Relaxed crystal structures

AgCuZnGeSe4 (I-4), relaxed in r2SCAN+rVV10:
{"group": "I-4", "cell": {"a": 5.686, "c": 11.346}, "sites": [["Ag", "2a", 0, 0, 0], ["Cu", "2c", 0, 0.5, 0.25], ["Zn", "2b", 0, 0, 0.5], ["Ge", "2d", 0, 0.5, 0.75], ["Se", "8g", 0.2404, 0.2368, 0.3672]]}

AgCuZnSnS4 (I-4), relaxed in r2SCAN+rVV10:
{"group": "I-4", "cell": {"a": 5.532, "c": 10.989}, "sites": [["Ag", "2a", 0, 0, 0], ["Cu", "2c", 0, 0.5, 0.25], ["Zn", "2b", 0, 0, 0.5], ["Sn", "2d", 0, 0.5, 0.75], ["S", "8g", 0.2251, 0.2454, 0.3709]]}

CuZnAuSnSe4 (I-4), relaxed in r2SCAN+rVV10:
{"group": "I-4", "cell": {"a": 5.78, "c": 11.543}, "sites": [["Au", "2a", 0, 0, 0], ["Cu", "2c", 0, 0.5, 0.25], ["Zn", "2b", 0, 0, 0.5], ["Sn", "2d", 0, 0.5, 0.75], ["Se", "8g", 0.2262, 0.2531, 0.3737]]}

CuZnAuSnS4 (I-4), relaxed in r2SCAN+rVV10:
{"group": "I-4", "cell": {"a": 5.508, "c": 10.989}, "sites": [["Au", "2a", 0, 0, 0], ["Cu", "2c", 0, 0.5, 0.25], ["Zn", "2b", 0, 0, 0.5], ["Sn", "2d", 0, 0.5, 0.75], ["S", "8g", 0.2259, 0.2489, 0.3719]]}
